Relaxed structures from a DFT study of a Ge dangling bond (backed by two Ge and one O) near the interface of Al2O3 on Ge(001)

They can include metastable forms and reference structures, such as a clean host or a free molecule. Learned potentials proposed many of the starting structures, and made any amorphous part.

A periodic cell (Al52Ge96H3O90, charge +1), relaxed in r2SCAN:
241
Lattice="11.3521 0 0 0 11.3521 0 0.9681 0.4424 29.8057" pbc="T T T"
O 8.525 8.753 0.086
Ge 5.016 10.576 0.399
Ge 2.067 1.96 0.509
Ge 4.402 4.232 0.466
Ge 7.485 1.427 0.67
Ge 10.593 4.881 0.704
Ge 1.075 6.544 0.795
Ge 7.463 7.448 0.819
Ge 9.882 9.713 0.863
Ge 3.358 0.322 1.88
Ge 5.982 2.942 1.91
Ge 0.301 3.044 1.899
Ge 3.083 5.747 1.942
Ge 5.83 8.806 1.959
Ge 8.854 5.856 2.085
Ge 0.25 8.478 2.063
Ge 8.779 0.07 2.182
Ge 1.761 10.131 3.201
Ge 4.47 7.264 3.312
Ge 10.289 1.566 3.367
Ge 1.762 4.317 3.445
Ge 7.346 4.417 3.353
Ge 4.638 1.604 3.484
Ge 7.332 10.011 3.521
Ge 10.188 7.24 3.602
Ge 0.368 0.144 4.763
Ge 8.81 2.988 4.772
Ge 5.937 5.865 4.767
Ge 3.086 8.693 4.75
Ge 5.984 0.142 4.902
Ge 3.165 2.958 4.894
Ge 0.317 5.755 4.858
Ge 8.773 8.658 4.961
Ge 4.566 4.438 6.239
Ge 10.223 4.371 6.242
Ge 1.703 7.252 6.215
Ge 4.521 10.06 6.227
Ge 10.257 10.118 6.233
Ge 1.737 1.531 6.267
Ge 7.426 1.575 6.254
Ge 7.347 7.209 6.287
Ge 3.143 0.114 7.684
Ge 8.843 0.166 7.684
Ge 0.29 2.963 7.666
Ge 5.987 3.003 7.658
Ge 3.133 5.847 7.655
Ge 8.81 5.794 7.669
Ge 0.282 8.657 7.656
Ge 5.935 8.66 7.674
Ge 4.572 1.556 9.072
Ge 10.243 1.574 9.107
Ge 1.716 4.406 9.069
Ge 7.414 4.386 9.086
Ge 4.535 7.248 9.085
Ge 10.216 7.232 9.088
Ge 1.71 10.057 9.065
Ge 7.387 10.078 9.07
Ge 5.998 0.161 10.527
Ge 3.12 2.956 10.499
Ge 8.812 2.974 10.532
Ge 5.99 5.83 10.464
Ge 11.653 5.822 10.524
Ge 3.096 8.647 10.504
Ge 8.789 8.66 10.521
Ge 11.679 11.498 10.491
Ge 4.572 4.408 11.827
Ge 10.262 4.355 11.931
Ge 7.357 7.222 11.937
Ge 4.511 10.081 11.866
Ge 10.252 10.108 11.868
Ge 1.721 1.521 11.961
Ge 7.432 1.561 11.983
Ge 1.702 7.264 11.961
Ge 5.945 3.032 13.319
Ge 3.153 5.763 13.281
Ge 8.867 5.823 13.325
Ge 5.879 8.675 13.315
Ge 11.614 2.897 13.429
Ge 11.6 8.735 13.367
Ge 3.145 11.447 13.405
Ge 8.936 11.505 13.397
Ge 7.382 10.072 14.613
Ge 4.644 1.505 14.746
Ge 7.492 4.336 14.727
Ge 1.717 4.402 14.694
Ge 4.465 7.217 14.73
Ge 10.293 7.215 14.751
Ge 1.65 10.122 14.875
Ge 10.188 1.616 15.031
Ge 6.424 0.444 15.994
Ge 6.282 6.066 15.99
Ge 8.623 8.546 16.012
Ge 3.075 2.847 16.07
Ge 11.576 5.678 16.181
Ge 2.745 8.318 16.203
Ge 7.83 2.479 16.42
Ge 0.606 0.453 16.59
O 7.467 7.255 16.65
O 1.554 7.045 16.838
O 1.769 1.91 17.076
O 6.353 3.135 17.364
O 3.59 9.159 17.443
O 9.102 9.499 17.369
H 5.929 11.529 17.406
O 3.571 3.562 17.631
O 5.784 5.85 17.71
O 8.683 2.308 18.045
O 11.711 11.008 18.087
O 6.468 9.155 18.192
Al 5.219 4.237 18.398
Al 1.834 3.157 18.578
Al 0.972 6.751 18.578
Al 6.589 7.357 18.559
Al 4.773 9.181 18.686
O 1.67 5.077 18.844
Al 7.037 2.406 19.004
O 11.407 3.041 18.982
Al 8.348 9.369 18.982
O 5.774 1.259 19.202
O 1.258 8.325 19.18
O 10.744 6.209 19.362
O 8.133 7.576 19.388
Al 11.691 9.774 19.394
Al 9.866 2.217 19.541
O 5.042 7.677 19.568
O 6.58 3.954 19.708
O 4.35 4.784 19.829
O 10.053 9.165 19.834
O 4.445 10.395 19.924
Al 11.205 4.578 20.034
O 7.701 10.655 20.04
O 2.491 3.001 20.225
Al 6.015 11.282 20.219
Al 9.782 7.435 20.337
O 8.101 1.894 20.354
Al 2.698 4.921 20.359
O 10.251 0.687 20.547
O 9.77 3.731 20.681
O 1.349 10.697 20.694
Al 5.617 4.425 21.135
O 2.95 6.572 21.098
Al 3.087 10.475 21.089
O 1.052 4.958 21.309
Al 4.518 7.495 21.266
Al 8.535 11.656 21.353
Al 8.421 3.115 21.623
Al 11.605 0.438 21.652
O 5.653 6.124 21.69
O 11.167 7.393 21.732
O 8.772 6.974 21.819
Al 2.712 2.381 21.873
Al 1.389 6.615 21.939
O 3.442 0.649 22.018
O 3.506 8.99 22
O 6.261 11.526 21.988
O 4.564 3.297 22.058
O 6.238 8.512 22.106
O 0.953 1.892 22.321
O 7.259 4.204 22.334
Al 7.069 6.979 22.282
O 8.819 1.66 22.579
O 8.491 10.332 22.679
Al 4.904 0.601 23.063
Al 10.033 7.102 23.06
Al 6.754 9.862 23.115
O 11.257 10.881 23.153
O 2.57 3.244 23.494
O 1.719 6.71 23.601
Al 4.291 3.458 23.808
Al 3.846 9.063 23.754
O 5.106 10.376 23.868
Al 0.889 2.69 24.047
O 7.388 6.435 23.951
Al 9.747 10.243 23.977
Al 7.109 4.579 24.098
O 10.379 5.782 24.235
O 9.99 8.45 24.186
O 4.826 1.829 24.314
Al 8.861 1.827 24.292
O 10.286 2.891 24.436
O 4.441 7.598 24.378
O 5.303 4.768 24.52
O 7.37 2.755 24.581
O 2.58 10.009 24.635
Al 1.039 10.903 24.551
Al 12.128 5.918 24.727
O 7.135 9.116 24.84
O 1.309 1.224 25.047
O 9.018 11.562 25.006
O 0.872 4.232 25.184
Al 9.931 4.399 25.399
Al 4.905 6.339 25.426
Al 7.646 7.462 25.371
O 11.214 10.061 25.586
O 8.152 4.711 25.678
Al 10.721 8.248 25.944
Al 5.165 1.471 26.056
O 12.017 6.967 26.152
O 6.57 11.732 26.192
Al 7.295 3.241 26.338
Al 6.417 9.972 26.273
O 9.046 7.629 26.415
Al 3.241 10.134 26.357
O 3.718 0.567 26.452
O 6.34 6.883 26.468
O 2.767 3.08 26.645
Al 2.118 1.427 26.741
O 3.777 5.869 26.709
Al 8.386 11.677 26.744
O 5.639 2.988 26.825
O 8.497 2.147 26.94
Al 0.919 3.829 26.958
O 2.761 8.496 26.962
O 4.878 9.596 26.97
O 10.454 4.049 27.056
O 1.693 10.96 27.226
Al 2.153 6.818 27.262
O 7.909 9.957 27.333
Al 11.261 10.569 27.43
O 11.941 2.156 27.49
Al 3.488 4.327 27.588
O 9.98 11.74 27.586
O 10.711 8.903 27.662
Al 10.143 2.272 27.765
O 1.794 5.069 27.87
Al 8.98 8.661 27.938
Al 6.397 6.822 28.271
Al 3.892 8.612 28.427
H 5.542 10.542 28.847
O 6.252 5.183 28.867
O 8.005 7.454 28.9
O 2.618 1.352 28.991
O 2.558 7.318 28.967
Al 2.139 11.031 28.989
H 10.969 5.051 29.14
O 5.254 7.783 29.078
O 11.773 10.796 29.306
O 9.63 2.601 29.441
O 3.972 3.76 29.36
O 3.3 9.911 29.463
O 7.323 0.75 29.661

A periodic cell (Al52Ge96H3O90, net moment 1 μB), relaxed in HSE06:
241
Lattice="11.3521 0 0 0 11.3521 0 0.9681 0.4424 29.8057" pbc="T T T"
O 8.533 8.744 0.08
Ge 5.009 10.562 0.446
Ge 2.057 1.961 0.531
Ge 4.385 4.237 0.486
Ge 7.466 1.426 0.678
Ge 10.6 4.883 0.748
Ge 1.077 6.552 0.811
Ge 7.468 7.454 0.817
Ge 9.879 9.711 0.864
Ge 3.348 0.32 1.903
Ge 5.97 2.941 1.918
Ge 0.309 3.044 1.938
Ge 3.077 5.749 1.962
Ge 5.844 8.799 1.99
Ge 8.846 5.863 2.104
Ge 0.239 8.482 2.075
Ge 8.779 0.076 2.179
Ge 1.755 10.128 3.227
Ge 4.473 7.26 3.341
Ge 10.287 1.561 3.393
Ge 7.338 4.414 3.371
Ge 4.636 1.601 3.507
Ge 1.765 4.32 3.478
Ge 7.345 10.014 3.544
Ge 10.189 7.238 3.626
Ge 0.364 0.14 4.785
Ge 8.802 2.982 4.785
Ge 5.937 5.859 4.788
Ge 3.086 8.69 4.769
Ge 5.987 0.138 4.915
Ge 3.166 2.953 4.915
Ge 0.317 5.756 4.88
Ge 8.775 8.657 4.98
Ge 1.703 7.252 6.248
Ge 1.736 1.526 6.295
Ge 7.421 1.572 6.282
Ge 4.565 4.433 6.267
Ge 10.217 4.365 6.263
Ge 7.346 7.207 6.311
Ge 4.523 10.059 6.251
Ge 10.258 10.113 6.263
Ge 8.843 0.161 7.7
Ge 0.282 2.957 7.682
Ge 5.981 2.997 7.679
Ge 3.133 5.839 7.675
Ge 8.807 5.789 7.685
Ge 0.279 8.651 7.679
Ge 5.937 8.659 7.691
Ge 3.145 11.461 7.704
Ge 4.566 1.553 9.108
Ge 10.242 1.564 9.137
Ge 1.705 4.401 9.094
Ge 7.41 4.38 9.111
Ge 4.536 7.245 9.108
Ge 10.211 7.223 9.118
Ge 1.706 10.056 9.092
Ge 7.39 10.077 9.098
Ge 6.012 0.166 10.546
Ge 3.092 2.941 10.514
Ge 8.807 2.967 10.545
Ge 5.988 5.828 10.475
Ge 11.65 5.814 10.548
Ge 3.096 8.641 10.509
Ge 8.786 8.646 10.536
Ge 11.678 11.488 10.51
Ge 4.557 4.395 11.83
Ge 4.513 10.08 11.873
Ge 10.231 10.105 11.898
Ge 1.689 1.526 12.009
Ge 7.44 1.563 12.023
Ge 10.255 4.346 11.96
Ge 7.356 7.212 11.964
Ge 1.694 7.27 11.987
Ge 5.934 3.043 13.311
Ge 3.168 5.783 13.273
Ge 8.831 5.775 13.339
Ge 5.873 8.669 13.302
Ge 11.628 8.758 13.38
Ge 3.145 11.436 13.389
Ge 8.957 11.516 13.42
Ge 11.549 2.86 13.465
Ge 7.357 10.095 14.598
Ge 4.653 1.494 14.725
Ge 1.79 4.303 14.659
Ge 10.184 7.29 14.725
Ge 7.446 4.325 14.782
Ge 4.479 7.214 14.756
Ge 1.656 10.159 14.92
Ge 10.127 1.623 15.158
Ge 11.748 5.852 15.915
Ge 6.456 0.5 15.974
Ge 6.258 6.062 15.996
Ge 8.544 8.582 16.037
Ge 3.107 2.781 16.105
Ge 2.799 8.375 16.159
Ge 7.927 2.482 16.376
Ge 0.577 0.436 16.562
O 7.446 7.255 16.672
O 1.533 7.075 16.806
O 1.771 1.898 17.08
O 6.372 3.139 17.375
O 9.09 9.505 17.38
H 5.955 11.519 17.367
O 3.611 9.15 17.458
O 3.577 3.54 17.641
O 5.781 5.846 17.72
O 8.7 2.332 18.047
O 11.71 10.988 18.07
O 6.483 9.159 18.212
Al 5.248 4.219 18.396
Al 6.599 7.353 18.544
Al 1.838 3.142 18.563
Al 0.993 6.761 18.571
Al 4.791 9.183 18.693
O 1.679 5.085 18.788
Al 7.045 2.401 18.971
O 11.408 3.054 18.963
Al 8.351 9.366 18.99
O 5.792 1.249 19.203
O 1.266 8.324 19.177
O 10.748 6.205 19.298
O 8.141 7.57 19.383
Al 11.697 9.776 19.373
Al 9.864 2.221 19.528
O 5.057 7.678 19.568
O 6.592 3.934 19.731
O 4.358 4.772 19.82
O 10.065 9.154 19.826
O 4.46 10.391 19.934
Al 11.195 4.578 20
O 7.716 10.649 20.054
O 2.486 3.007 20.216
Al 6.032 11.281 20.22
O 8.112 1.881 20.335
Al 2.7 4.921 20.316
Al 9.785 7.426 20.315
O 10.269 0.698 20.549
O 9.761 3.74 20.657
O 1.36 10.691 20.689
Al 5.613 4.422 21.131
O 2.946 6.569 21.07
Al 3.097 10.47 21.088
O 1.052 4.96 21.254
Al 4.517 7.489 21.255
Al 8.555 11.664 21.343
Al 11.624 0.437 21.646
Al 8.401 3.121 21.588
O 5.646 6.122 21.69
O 11.155 7.359 21.702
O 8.769 6.971 21.809
Al 2.723 2.388 21.866
Al 1.385 6.599 21.909
O 3.447 0.648 22.011
O 3.511 8.982 22.002
O 6.259 11.512 21.993
O 4.56 3.294 22.057
O 6.242 8.504 22.111
O 0.971 1.888 22.319
O 7.258 4.213 22.326
Al 7.067 6.971 22.277
O 8.815 1.676 22.559
O 8.5 10.338 22.671
Al 10.032 7.094 23.045
Al 4.902 0.59 23.058
Al 6.759 9.864 23.102
O 11.276 10.883 23.148
O 2.575 3.243 23.492
O 1.697 6.688 23.57
Al 4.296 3.449 23.804
Al 3.855 9.057 23.758
O 7.386 6.431 23.946
O 5.109 10.368 23.863
Al 0.897 2.685 24.043
Al 9.762 10.242 23.958
Al 7.107 4.577 24.087
O 10.375 5.779 24.225
O 10.005 8.449 24.165
O 4.824 1.818 24.307
Al 8.867 1.829 24.273
O 10.297 2.886 24.416
O 4.423 7.586 24.392
O 7.372 2.753 24.548
O 5.299 4.762 24.52
O 2.588 10.013 24.636
Al 1.047 10.906 24.556
Al 12.119 5.918 24.718
O 7.13 9.108 24.83
O 1.316 1.227 25.046
O 9.031 11.56 24.977
O 0.867 4.233 25.175
Al 9.931 4.387 25.379
Al 4.894 6.328 25.438
Al 7.631 7.457 25.366
O 11.216 10.058 25.576
O 8.153 4.697 25.655
Al 10.711 8.25 25.927
Al 5.174 1.458 26.049
O 12.017 6.981 26.129
O 6.578 11.72 26.164
Al 7.305 3.221 26.302
Al 6.413 9.967 26.26
O 9.037 7.631 26.397
Al 3.241 10.144 26.361
O 3.714 0.58 26.46
O 6.334 6.872 26.468
Al 2.111 1.437 26.748
O 2.75 3.095 26.675
O 3.76 5.871 26.722
Al 8.396 11.663 26.708
O 5.671 2.957 26.809
O 8.517 2.13 26.879
Al 0.898 3.833 26.951
O 10.441 4.046 27.038
O 2.752 8.507 26.966
O 4.872 9.603 26.95
O 1.686 10.971 27.219
Al 2.136 6.836 27.266
O 7.909 9.955 27.311
Al 11.257 10.563 27.426
O 11.925 2.16 27.477
Al 3.431 4.356 27.626
O 10.697 8.899 27.641
O 9.976 11.731 27.567
Al 10.13 2.264 27.751
O 1.753 5.092 27.861
Al 8.97 8.658 27.926
Al 6.385 6.823 28.277
Al 3.874 8.615 28.429
O 6.234 5.198 28.894
O 7.993 7.465 28.899
H 5.541 10.505 28.901
O 2.58 1.361 29.016
O 2.541 7.322 28.973
Al 2.126 11.039 28.986
O 5.24 7.792 29.061
H 10.985 5.034 29.184
O 11.765 10.775 29.293
O 9.579 2.587 29.409
O 3.942 3.776 29.377
O 3.288 9.923 29.446
O 7.294 0.745 29.703

A periodic cell (Al52Ge96H3O90, charge -1), relaxed in HSE06:
241
Lattice="11.3521 0 0 0 11.3521 0 0.9681 0.4424 29.8057" pbc="T T T"
O 8.531 8.748 0.079
Ge 2.056 1.962 0.534
Ge 4.385 4.238 0.486
Ge 5.009 10.567 0.451
Ge 7.467 1.429 0.682
Ge 10.602 4.885 0.754
Ge 1.078 6.556 0.813
Ge 7.467 7.458 0.821
Ge 9.878 9.714 0.864
Ge 3.347 0.324 1.909
Ge 5.971 2.945 1.92
Ge 0.31 3.046 1.942
Ge 3.078 5.751 1.964
Ge 5.844 8.804 1.995
Ge 8.846 5.867 2.106
Ge 0.239 8.486 2.076
Ge 8.78 0.079 2.182
Ge 1.754 10.132 3.232
Ge 4.472 7.263 3.345
Ge 10.287 1.564 3.398
Ge 7.337 4.419 3.374
Ge 4.637 1.606 3.51
Ge 1.767 4.323 3.48
Ge 7.346 10.017 3.548
Ge 10.189 7.244 3.627
Ge 0.364 0.144 4.791
Ge 8.802 2.987 4.79
Ge 5.937 5.862 4.793
Ge 3.086 8.694 4.773
Ge 5.987 0.142 4.918
Ge 3.167 2.958 4.92
Ge 0.317 5.761 4.879
Ge 8.776 8.662 4.985
Ge 1.735 1.532 6.3
Ge 7.42 1.577 6.286
Ge 4.564 4.439 6.273
Ge 10.218 4.373 6.264
Ge 7.346 7.212 6.316
Ge 1.701 7.255 6.251
Ge 4.522 10.064 6.253
Ge 10.257 10.117 6.269
Ge 8.842 0.167 7.706
Ge 0.282 2.965 7.684
Ge 5.981 3.001 7.684
Ge 3.131 5.844 7.68
Ge 8.808 5.793 7.689
Ge 0.279 8.654 7.685
Ge 5.936 8.665 7.694
Ge 3.144 11.465 7.707
Ge 4.564 1.558 9.114
Ge 10.241 1.575 9.139
Ge 1.704 4.406 9.102
Ge 7.41 4.386 9.114
Ge 10.211 7.227 9.125
Ge 4.533 7.252 9.113
Ge 1.706 10.06 9.097
Ge 7.389 10.081 9.103
Ge 3.094 2.944 10.523
Ge 8.808 2.975 10.55
Ge 5.985 5.833 10.476
Ge 3.093 8.645 10.517
Ge 8.785 8.652 10.543
Ge 11.676 11.497 10.508
Ge 6.009 0.169 10.551
Ge 11.65 5.82 10.558
Ge 4.552 4.409 11.835
Ge 4.512 10.084 11.882
Ge 10.236 10.114 11.895
Ge 1.686 1.527 12.014
Ge 7.438 1.569 12.025
Ge 10.251 4.351 11.97
Ge 7.353 7.214 11.967
Ge 1.695 7.278 11.999
Ge 5.931 3.05 13.31
Ge 3.147 5.766 13.284
Ge 8.845 5.805 13.345
Ge 5.873 8.671 13.309
Ge 11.605 8.756 13.381
Ge 3.143 11.441 13.399
Ge 8.951 11.514 13.417
Ge 11.57 2.878 13.47
Ge 7.37 10.085 14.609
Ge 4.632 1.523 14.733
Ge 1.697 4.402 14.695
Ge 4.464 7.218 14.748
Ge 10.267 7.236 14.746
Ge 7.452 4.335 14.771
Ge 1.663 10.14 14.918
Ge 10.135 1.621 15.143
Ge 6.45 0.509 15.957
Ge 6.254 6.069 15.982
Ge 8.595 8.549 16.008
Ge 3.057 2.841 16.066
Ge 11.591 5.727 16.163
Ge 2.774 8.34 16.173
Ge 7.94 2.481 16.359
Ge 0.586 0.43 16.552
O 7.44 7.261 16.663
O 1.585 7.067 16.818
O 1.762 1.904 17.068
O 6.369 3.136 17.375
O 3.611 9.151 17.447
O 9.095 9.477 17.374
H 5.96 11.518 17.352
O 3.563 3.55 17.628
O 5.78 5.843 17.712
O 8.7 2.328 18.043
O 11.713 10.981 18.065
O 6.484 9.161 18.218
Al 5.239 4.216 18.38
Al 0.951 6.734 18.529
Al 6.604 7.35 18.526
Al 1.84 3.14 18.558
Al 4.786 9.177 18.68
O 1.662 5.068 18.836
Al 7.042 2.4 18.959
O 11.416 3.032 18.983
Al 8.345 9.357 18.977
O 5.787 1.255 19.217
O 1.23 8.29 19.182
O 10.736 6.193 19.362
O 8.133 7.565 19.391
Al 11.689 9.757 19.356
Al 9.866 2.219 19.52
O 5.055 7.673 19.562
O 6.598 3.933 19.732
O 4.357 4.765 19.818
O 10.054 9.156 19.834
O 4.458 10.383 19.929
Al 11.213 4.568 20.012
O 7.715 10.643 20.05
O 2.492 2.994 20.218
Al 6.031 11.272 20.21
O 8.111 1.874 20.326
Al 2.7 4.911 20.33
Al 9.784 7.426 20.324
O 10.266 0.691 20.55
O 9.768 3.727 20.663
O 1.359 10.678 20.684
Al 5.611 4.418 21.12
O 2.953 6.555 21.091
Al 3.095 10.461 21.078
Al 4.517 7.478 21.243
O 1.057 4.942 21.295
Al 8.559 11.66 21.328
Al 11.625 0.423 21.636
Al 8.396 3.117 21.574
O 5.649 6.116 21.689
O 11.163 7.374 21.73
O 8.77 6.974 21.823
Al 2.72 2.377 21.862
Al 1.385 6.594 21.916
O 3.442 0.638 22.012
O 3.513 8.977 22
O 6.25 11.494 21.991
O 4.564 3.292 22.056
O 6.239 8.498 22.117
O 0.97 1.873 22.322
O 7.263 4.208 22.33
Al 7.067 6.967 22.275
O 8.802 1.671 22.552
O 8.497 10.337 22.669
Al 4.896 0.581 23.054
Al 10.034 7.096 23.052
Al 6.756 9.865 23.093
O 11.273 10.876 23.148
O 2.577 3.229 23.493
O 1.704 6.687 23.581
Al 4.298 3.443 23.798
Al 3.855 9.05 23.753
O 5.106 10.364 23.871
Al 0.897 2.677 24.036
O 7.378 6.427 23.95
Al 9.756 10.241 23.952
Al 7.107 4.572 24.085
O 10.374 5.78 24.234
O 9.996 8.45 24.177
O 4.826 1.812 24.303
Al 8.864 1.825 24.261
O 10.294 2.88 24.414
O 4.423 7.587 24.404
O 5.298 4.755 24.523
O 7.371 2.746 24.553
O 2.587 10.008 24.634
Al 1.045 10.9 24.551
Al 12.119 5.915 24.719
O 7.132 9.107 24.83
O 1.313 1.221 25.046
O 9.032 11.56 24.977
O 0.866 4.227 25.173
Al 9.931 4.381 25.377
Al 4.896 6.323 25.438
Al 7.631 7.457 25.365
O 11.222 10.054 25.58
O 8.154 4.69 25.655
Al 10.709 8.248 25.93
Al 5.174 1.455 26.043
O 12.015 6.977 26.134
O 6.578 11.718 26.163
Al 7.305 3.216 26.303
Al 6.411 9.965 26.256
O 9.034 7.627 26.403
Al 3.241 10.14 26.357
O 3.714 0.577 26.456
O 6.335 6.869 26.47
Al 2.111 1.432 26.744
O 2.749 3.09 26.675
O 3.762 5.867 26.723
Al 8.396 11.662 26.707
O 5.669 2.953 26.809
O 8.511 2.127 26.893
Al 0.899 3.827 26.948
O 10.441 4.039 27.036
O 2.752 8.504 26.965
O 4.872 9.602 26.951
O 1.689 10.968 27.221
Al 2.136 6.833 27.265
O 7.907 9.954 27.311
Al 11.259 10.56 27.425
O 11.925 2.155 27.478
Al 3.43 4.351 27.625
O 10.696 8.898 27.643
O 9.977 11.728 27.565
Al 10.129 2.26 27.753
O 1.752 5.088 27.857
Al 8.968 8.658 27.929
Al 6.386 6.822 28.277
Al 3.874 8.614 28.427
O 6.236 5.198 28.894
O 7.992 7.466 28.902
H 5.537 10.513 28.906
O 2.582 1.359 29.019
O 2.542 7.317 28.972
Al 2.127 11.038 28.987
O 5.24 7.79 29.059
H 10.995 5.033 29.187
O 11.765 10.775 29.291
O 9.585 2.584 29.413
O 3.942 3.776 29.375
O 3.287 9.919 29.445
O 7.295 0.748 29.705
